Relaxed structures: Cr2Se2ClI

In Cr2Se2ClI, one I atom in 4 was replaced by S or Br. All runs used one cell of 24 atoms, in which the atoms and the lattice relaxed.

S substituting for I in Cr2Se2ClI (Pmm2), 1 in 4, spin-polarized, relaxed in r2SCAN+rVV10:
{"group": "Fmm2", "cell": {"a": 10.015, "b": 14.443, "c": 15.873}, "sites": [["Cl", "16e", 0.2466, 0.1247, 0.1462], ["Cr", "8b", 0.25, 0.25, 0.2457], ["Cr", "8c", 0, 0.1162, 0.8829], ["Cr", "8c", 0, 0.1267, 0.3831], ["Cr", "8d", 0.248, 0, 0.2453], ["I", "4a", 0, 0, 0.5068], ["I", "8c", 0, 0.2441, 0.0061], ["S", "4a", 0, 0, 0.9765], ["Se", "4a", 0, 0, 0.2746], ["Se", "4a", 0, 0, 0.766], ["Se", "8c", 0, 0.2485, 0.7733], ["Se", "16e", 0.2498, 0.1246, 0.8554]]}

S substituting for I in Cr2Se2ClI (Pmm2), 1 in 4, spin-polarized, relaxed in rVV10:
{"group": "Fmm2", "cell": {"a": 10.115, "b": 14.616, "c": 15.726}, "sites": [["Cl", "16e", 0.2461, 0.1245, 0.1422], ["Cr", "8b", 0.25, 0.25, 0.2433], ["Cr", "8c", 0, 0.1147, 0.8864], ["Cr", "8c", 0, 0.1269, 0.3848], ["Cr", "8d", 0.2475, 0, 0.243], ["I", "4a", 0, 0, 0.5103], ["I", "8c", 0, 0.2441, 0.01], ["S", "4a", 0, 0, 0.9804], ["Se", "4a", 0, 0, 0.2744], ["Se", "4a", 0, 0, 0.7659], ["Se", "8c", 0, 0.2478, 0.7735], ["Se", "16e", 0.2498, 0.1248, 0.8553]]}

Br substituting for I in Cr2Se2ClI (Pmm2), 1 in 4, spin-polarized, relaxed in r2SCAN+rVV10:
{"group": "Fmm2", "cell": {"a": 10.049, "b": 14.504, "c": 15.844}, "sites": [["Br", "4a", 0, 0, 0.9915], ["Cl", "16e", 0.2472, 0.1249, 0.1463], ["Cr", "8b", 0.25, 0.25, 0.2457], ["Cr", "8c", 0, 0.1223, 0.8799], ["Cr", "8c", 0, 0.1258, 0.3811], ["Cr", "8d", 0.2488, 0, 0.2454], ["I", "4a", 0, 0, 0.5055], ["I", "8c", 0, 0.2469, 0.0051], ["Se", "4a", 0, 0, 0.2722], ["Se", "4a", 0, 0, 0.7679], ["Se", "8c", 0, 0.2488, 0.7718], ["Se", "16e", 0.2499, 0.1247, 0.3557]]}

Br substituting for I in Cr2Se2ClI (Pmm2), 1 in 4, spin-polarized, relaxed in rVV10:
{"group": "Fmm2", "cell": {"a": 10.153, "b": 14.686, "c": 15.706}, "sites": [["Br", "4a", 0, 0, 0.996], ["Cl", "16e", 0.2468, 0.1248, 0.1426], ["Cr", "8b", 0.25, 0.25, 0.2435], ["Cr", "8c", 0, 0.1223, 0.882], ["Cr", "8c", 0, 0.1258, 0.3829], ["Cr", "8d", 0.2486, 0, 0.2432], ["I", "4a", 0, 0, 0.5092], ["I", "8c", 0, 0.2471, 0.009], ["Se", "4a", 0, 0, 0.2721], ["Se", "4a", 0, 0, 0.7681], ["Se", "8c", 0, 0.2487, 0.7719], ["Se", "16e", 0.2498, 0.1247, 0.3556]]}
